Relaxed surfaces of CoZrTi2 (P4/mmm)

Miller indices refer to the conventional cell with roughly a = 3.0 Å, c = 7.0 Å. A slab's termination, or an adsorbate's site, needn't be the most stable one. Unless it was free, the lattice is the bulk crystal's, which may come from another functional.

A (102) slab (5 Co, 10 Ti and 5 Zr atoms, net moment 2.3 μB), relaxed in r2SCAN:
20
Lattice="3.0513 0 0 0 9.3842 0 0 0 24.6873" pbc="T T F"
Ti 1.526 9.014 7.457
Zr 0 2.893 7.751
Ti 1.526 5.436 7.906
Co 0 7.379 8.136
Zr 0 0.756 9.809
Ti 1.526 7.535 9.974
Co 0 5.42 10.062
Ti 1.526 3.385 10.203
Co 0 3.431 12.344
Ti 1.526 5.537 12.255
Zr 0 8.123 12.344
Ti 1.526 1.326 12.432
Ti 1.526 3.477 14.484
Co 0 1.442 14.626
Ti 1.526 8.712 14.713
Zr 0 6.106 14.878
Co 0 8.868 16.551
Ti 1.526 1.427 16.781
Zr 0 3.969 16.936
Ti 1.526 7.233 17.231

A (110) slab (5 Co, 10 Ti and 5 Zr atoms, net moment 2.8 μB), relaxed in r2SCAN:
20
Lattice="4.3152 0 0 0 7.1288 0 0 0 23.6305" pbc="T T F"
Zr 2.158 3.564 7.522
Ti 0 1.398 7.603
Ti 0 5.731 7.603
Co 2.158 0 7.725
Co 0 0 9.637
Zr 0 3.564 9.615
Ti 2.158 1.496 9.654
Ti 2.158 5.633 9.654
Co 2.158 0 11.815
Ti 0 1.473 11.815
Zr 2.158 3.564 11.815
Ti 0 5.655 11.815
Co 0 0 13.993
Ti 2.158 1.496 13.976
Zr 0 3.564 14.016
Ti 2.158 5.633 13.976
Co 2.158 0 15.906
Ti 0 1.398 16.028
Ti 0 5.731 16.028
Zr 2.158 3.564 16.108

A (001) slab (2 Co, 4 Ti and 2 Zr atoms, net moment 1.5 μB), relaxed in r2SCAN with the first 3 atoms held:
8
Lattice="3.0513 0 0 0 3.0513 0 0 0 27.1561" pbc="T T F"
Co 0 0 11.064
Ti 1.526 1.526 12.527
Zr 0 0 14.629
Zr 0 0 7.612
Ti 1.526 1.526 9.584
Ti 1.526 1.526 16.769
Co 0 0 18.283
Ti 1.526 1.526 19.629

A (100) slab (4 Co, 8 Ti and 4 Zr atoms, net moment 3.1 μB), relaxed in r2SCAN:
16
Lattice="3.0513 0 0 0 7.1288 0 0 0 27.2053" pbc="T T F"
Ti 1.526 6.227 7.854
Zr 0 3.806 8.913
Co 0 7.045 9.315
Ti 1.526 1.518 10.477
Ti 1.526 5.635 10.648
Co 0 0.055 12.104
Zr 0 3.533 12.061
Ti 1.526 1.462 13.578
Ti 1.526 5.667 13.627
Zr 0 3.596 15.144
Co 0 7.074 15.102
Ti 1.526 1.494 16.558
Ti 1.526 5.611 16.728
Co 0 0.084 17.89
Zr 0 3.323 18.293
Ti 1.526 0.902 19.351

A (212) slab (8 Co, 16 Ti and 8 Zr atoms, net moment 7.8 μB), relaxed in r2SCAN:
32
Lattice="6.823 0 0 1.3646 7.6334 0 0 0 24.1491" pbc="T T F"
Zr 5.572 4.57 7.613
Ti 7.475 7.483 7.604
Ti 3.521 2.437 7.866
Co 1.504 0.938 8.072
Zr 2.735 5.227 8.743
Ti 4.78 7.446 8.809
Co 5.403 1.419 9.079
Ti 0.688 2.963 9.093
Zr 6.871 5.791 9.994
Ti 0.738 0.297 10.107
Co 2.797 1.953 10.233
Ti 4.783 3.609 10.217
Ti 4.761 0.806 11.408
Zr 4.102 6.229 11.396
Co 6.823 2.42 11.466
Ti 2.063 4.062 11.453
Ti 2.031 1.305 12.696
Co 4.094 2.947 12.683
Ti 6.156 4.561 12.741
Zr 1.356 6.771 12.753
Ti 6.133 1.758 13.932
Co 1.297 3.414 13.916
Ti 3.355 5.07 14.042
Zr 5.41 7.209 14.155
Ti 3.406 2.403 15.056
Co 5.513 3.948 15.071
Ti 7.501 5.554 15.34
Zr 1.359 0.139 15.406
Co 2.59 4.429 16.077
Ti 0.573 2.93 16.283
Zr 5.345 0.797 16.536
Ti 4.806 5.517 16.545

A (214) slab (10 Co, 20 Ti and 10 Zr atoms, net moment 5.4 μB), relaxed in r2SCAN:
40
Lattice="6.823 0 0 2.7292 8.9785 0 0 0 25.4464" pbc="T T F"
Ti 2.198 5.608 7.747
Zr 8.262 8.439 7.943
Ti 4.861 2.925 8.189
Co 7.02 4.229 8.279
Ti 6.145 6.414 8.598
Zr 2.727 0.272 8.793
Co 4.053 4.94 9.21
Ti 2.09 3.408 9.376
Ti 3.415 7.373 9.736
Zr 6.843 1.279 9.907
Co 8.222 5.823 10.102
Ti 6.174 4.214 10.444
Ti 7.477 8.151 10.722
Zr 4.094 2.054 10.894
Co 5.471 6.598 11.119
Ti 3.39 5.046 11.584
Ti 2.06 0.052 11.737
Zr 1.395 2.988 12.209
Co 2.736 7.46 12.219
Ti 7.501 5.897 12.66
Ti 6.145 0.887 12.786
Zr 5.428 3.795 13.237
Co 6.816 8.302 13.227
Ti 4.763 6.731 13.71
Ti 3.433 1.738 13.863
Co 1.352 0.185 14.327
Zr 2.729 4.73 14.552
Ti 8.898 7.612 14.725
Ti 7.472 2.57 15.003
Co 5.424 0.96 15.345
Zr 6.803 5.504 15.54
Ti 6.137 8.389 15.711
Ti 4.733 3.376 16.07
Co 2.77 1.844 16.237
Zr 4.096 6.512 16.654
Ti 0.678 0.369 16.848
Co 6.626 2.555 17.167
Ti 1.962 3.859 17.257
Zr 8.113 7.323 17.504
Ti 4.625 1.176 17.7

A (205) slab (10 Co, 20 Ti and 10 Zr atoms, net moment 0.8 μB), relaxed in r2SCAN with the first 16 atoms held:
40
Lattice="3.0513 0 0 0 20.8817 0 0 0 24.9232" pbc="T T F"
Ti 1.526 9.851 10.625
Co 0 11.964 10.652
Ti 1.526 14.078 10.679
Zr 0 16.627 11.173
Co 0 0.409 11.694
Ti 1.526 2.522 11.721
Ti 1.526 19.177 11.667
Zr 0 5.072 12.215
Ti 1.526 7.621 12.708
Co 0 9.735 12.736
Ti 1.526 11.848 12.763
Zr 0 14.398 13.256
Ti 1.526 0.293 13.804
Ti 1.526 16.948 13.75
Co 0 19.061 13.777
Zr 0 2.842 14.298
Ti 1.526 6.606 7.501
Ti 1.526 2.847 7.633
Co 0 4.741 7.862
Zr 0 9.568 8.114
Ti 1.526 12.144 8.547
Ti 1.526 16.077 8.582
Co 0 14.17 8.845
Zr 0 18.895 9.133
Ti 1.526 0.527 9.613
Co 0 2.609 9.622
Ti 1.526 4.753 9.758
Zr 0 7.309 10.018
Ti 1.526 5.424 14.676
Co 0 7.55 14.833
Ti 1.526 9.62 14.848
Zr 0 12.113 15.287
Co 0 16.874 15.575
Ti 1.526 15.032 15.925
Ti 1.526 18.904 15.855
Zr 0 0.56 16.308
Co 0 5.316 16.51
Ti 1.526 3.481 16.858
Ti 1.526 7.322 16.926
Zr 0 9.771 17.297

A (213) slab (18 Co, 36 Ti and 18 Zr atoms, net moment 8 μB), relaxed in r2SCAN:
72
Lattice="8.3331 0 0 2.2346 13.4617 0 0 0 25.6502" pbc="T T F"
Zr 5.097 0.434 7.651
Ti 3.319 2.747 8.091
Ti 0.133 0.575 8.234
Ti 4.434 9.463 8.192
Ti 1.487 7.312 8.306
Zr 6.116 3.056 8.549
Co 2.139 4.9 8.543
Co 3.376 11.781 8.519
Zr 7.336 9.854 8.619
Ti 4.392 5.556 9.112
Ti 5.653 12.195 9.302
Co 2.199 1.015 9.458
Ti 0.967 3.217 9.506
Ti 2.083 10.041 9.474
Co 3.31 7.861 9.579
Zr 7.487 5.648 9.701
Zr 8.601 12.355 9.797
Ti 4.556 1.303 10.347
Ti 5.725 8.057 10.303
Co 3.361 3.56 10.501
Co 4.465 10.27 10.563
Ti 2.039 5.834 10.661
Ti 3.193 12.579 10.68
Zr 7.448 1.511 10.842
Zr 8.614 8.264 10.858
Ti 5.712 3.907 11.375
Ti 6.833 10.612 11.467
Co 4.444 6.169 11.599
Co 5.551 12.892 11.739
Ti 2.075 1.739 11.899
Ti 3.203 8.488 11.924
Zr 8.617 4.074 12.24
Zr 9.758 10.816 12.265
Ti 6.843 6.466 12.532
Ti 7.947 13.202 12.624
Co 4.469 2.025 12.825
Co 5.586 8.756 12.825
Ti 3.225 4.309 13.026
Ti 4.33 11.045 13.118
Zr 1.415 6.695 13.385
Zr 2.556 13.437 13.41
Ti 7.97 9.023 13.726
Ti 6.864 2.31 13.752
Co 5.622 4.619 13.912
Co 6.729 11.343 14.051
Ti 4.34 6.899 14.183
Ti 3.227 0.143 14.276
Zr 1.49 2.539 14.808
Zr 2.559 9.247 14.792
Ti 7.98 4.932 14.97
Ti 9.134 11.677 14.989
Co 5.577 0.489 15.15
Co 6.708 7.241 15.087
Ti 4.382 2.746 15.303
Ti 5.448 9.454 15.347
Zr 2.572 5.156 15.853
Zr 3.686 11.863 15.949
Ti 7.971 0.832 16.144
Co 7.863 9.65 16.071
Co 6.739 3.034 16.192
Ti 9.09 7.47 16.176
Ti 5.52 5.316 16.348
Ti 6.781 11.955 16.538
Zr 3.837 7.657 17.031
Zr 2.822 0.993 17.101
Co 7.797 5.73 17.131
Co 9.034 12.611 17.107
Ti 9.686 10.199 17.345
Ti 8.805 3.475 17.416
Ti 6.739 8.048 17.458
Ti 5.62 1.303 17.559
Zr 3.841 3.616 17.999

A (104) slab (7 Co, 14 Ti and 7 Zr atoms, net moment 4.1 μB), relaxed in r2SCAN:
28
Lattice="3.0513 0 0 0 14.1347 0 0 0 25.2211" pbc="T T F"
Ti 1.526 1.592 7.719
Zr 0 10.842 8.098
Ti 1.526 5.098 8.205
Co 0 3.308 8.345
Ti 1.526 13.061 9.147
Zr 0 8.124 9.512
Co 0 0.932 9.678
Ti 1.526 2.971 10.21
Ti 1.526 10.421 10.562
Zr 0 5.459 10.797
Co 0 12.469 11.097
Ti 1.526 0.337 11.762
Ti 1.526 7.81 12.033
Zr 0 2.758 12.611
Co 0 9.826 12.611
Ti 1.526 11.842 13.188
Ti 1.526 5.18 13.459
Co 0 7.182 14.124
Zr 0 0.058 14.424
Ti 1.526 9.23 14.659
Ti 1.526 2.546 15.011
Co 0 4.585 15.543
Zr 0 11.527 15.709
Ti 1.526 6.59 16.074
Co 0 2.208 16.876
Ti 1.526 0.418 17.016
Zr 0 8.81 17.123
Ti 1.526 3.924 17.503

A (210) slab (8 Co, 16 Ti and 8 Zr atoms, net moment 2.7 μB), relaxed in r2SCAN:
32
Lattice="6.823 0 0 0 7.1288 0 0 0 25.9168" pbc="T T F"
Ti 0.915 0.687 7.912
Zr 2.777 3.471 8.195
Co 3.088 0.03 8.466
Ti 4.834 1.463 8.947
Ti 4.846 5.672 8.969
Zr 0.075 3.429 9.414
Co 6.651 0.051 9.797
Ti 2.018 5.709 10.044
Ti 2.132 1.446 10.255
Zr 4.122 3.589 10.885
Co 4.136 7.082 10.963
Ti 6.148 1.505 11.624
Ti 6.173 5.613 11.599
Zr 1.375 3.577 12.179
Co 1.373 7.112 12.271
Ti 3.394 5.669 12.913
Ti 3.429 1.459 13.003
Co 5.45 0.017 13.645
Zr 5.448 3.552 13.737
Ti 0.65 1.516 14.318
Ti 0.675 5.624 14.293
Co 2.687 0.047 14.954
Zr 2.701 3.54 15.031
Ti 4.691 5.683 15.662
Ti 4.805 1.42 15.873
Co 0.172 7.078 16.12
Zr 6.747 3.7 16.503
Ti 1.977 1.457 16.948
Ti 1.989 5.666 16.97
Co 3.735 7.099 17.451
Zr 4.046 3.658 17.721
Ti 5.908 6.442 18.005

A (320) slab (13 Co, 26 Ti and 13 Zr atoms, net moment 5.6 μB), relaxed in r2SCAN:
52
Lattice="7.1288 0 0 0 11.0017 0 0 0 26.0017" pbc="T T F"
Zr 3.684 1.737 7.932
Ti 6.414 10.858 7.865
Co 7.07 2.09 8.153
Ti 1.46 3.873 8.46
Ti 5.67 3.915 8.453
Zr 3.553 5.988 8.828
Co 0.026 5.932 9.03
Ti 5.735 8.017 9.282
Ti 1.391 8.068 9.281
Zr 3.719 10.143 9.447
Ti 1.421 1.189 9.846
Co 7.071 9.982 9.861
Ti 5.682 1.345 10.05
Zr 3.532 3.403 10.423
Co 0.04 3.439 10.474
Ti 1.495 5.542 10.909
Ti 5.634 5.52 10.908
Co 0.011 7.634 11.346
Zr 3.574 7.666 11.302
Ti 1.516 9.743 11.72
Ti 5.63 9.747 11.762
Zr 3.538 0.819 12.022
Co 0.027 0.837 12.138
Ti 1.459 2.939 12.529
Ti 5.65 2.959 12.56
Co 0 5.078 13.001
Zr 3.564 5.078 13.001
Ti 1.479 7.197 13.442
Ti 5.67 7.216 13.472
Co 7.102 9.319 13.864
Zr 3.591 9.337 13.98
Ti 1.499 0.409 14.239
Ti 5.613 0.413 14.282
Zr 3.555 2.49 14.7
Co 7.118 2.522 14.655
Ti 1.494 4.635 15.094
Ti 5.634 4.613 15.092
Co 7.089 6.716 15.528
Zr 3.597 6.753 15.579
Ti 1.446 8.811 15.951
Co 0.058 0.173 16.141
Ti 5.708 8.966 16.155
Zr 3.41 0.013 16.555
Ti 1.393 2.138 16.719
Ti 5.737 2.088 16.721
Co 7.103 4.224 16.971
Zr 3.576 4.168 17.174
Ti 1.459 6.24 17.549
Ti 5.669 6.282 17.542
Co 0.059 8.065 17.849
Zr 3.445 8.418 18.07
Ti 0.715 10.3 18.136

A (101) slab (8 Co, 16 Ti and 8 Zr atoms, net moment 0.2 μB), relaxed in r2SCAN:
32
Lattice="3.0513 0 0 0 15.5088 0 0 0 26.2207" pbc="T T F"
Zr 0 3.605 7.662
Ti 1.526 7.875 8.123
Ti 1.526 0.599 8.197
Co 0 6.515 9.134
Co 0 14.477 9.244
Ti 1.526 12.486 9.656
Ti 1.526 4.6 9.812
Zr 0 9.748 10.108
Zr 0 2.042 10.26
Ti 1.526 7.32 10.914
Ti 1.526 15.07 11.013
Co 0 13.089 11.725
Co 0 5.346 11.776
Ti 1.526 11.161 12.387
Ti 1.526 3.381 12.534
Zr 0 8.654 13.04
Zr 0 0.851 13.181
Ti 1.526 6.125 13.686
Ti 1.526 13.853 13.834
Co 0 4.16 14.445
Co 0 11.926 14.495
Ti 1.526 9.944 15.208
Ti 1.526 2.185 15.307
Zr 0 7.464 15.96
Zr 0 15.267 16.113
Ti 1.526 4.905 16.409
Ti 1.526 12.528 16.565
Co 0 10.537 16.976
Co 0 2.99 17.087
Ti 1.526 8.906 18.023
Ti 1.526 1.63 18.098
Zr 0 5.9 18.558
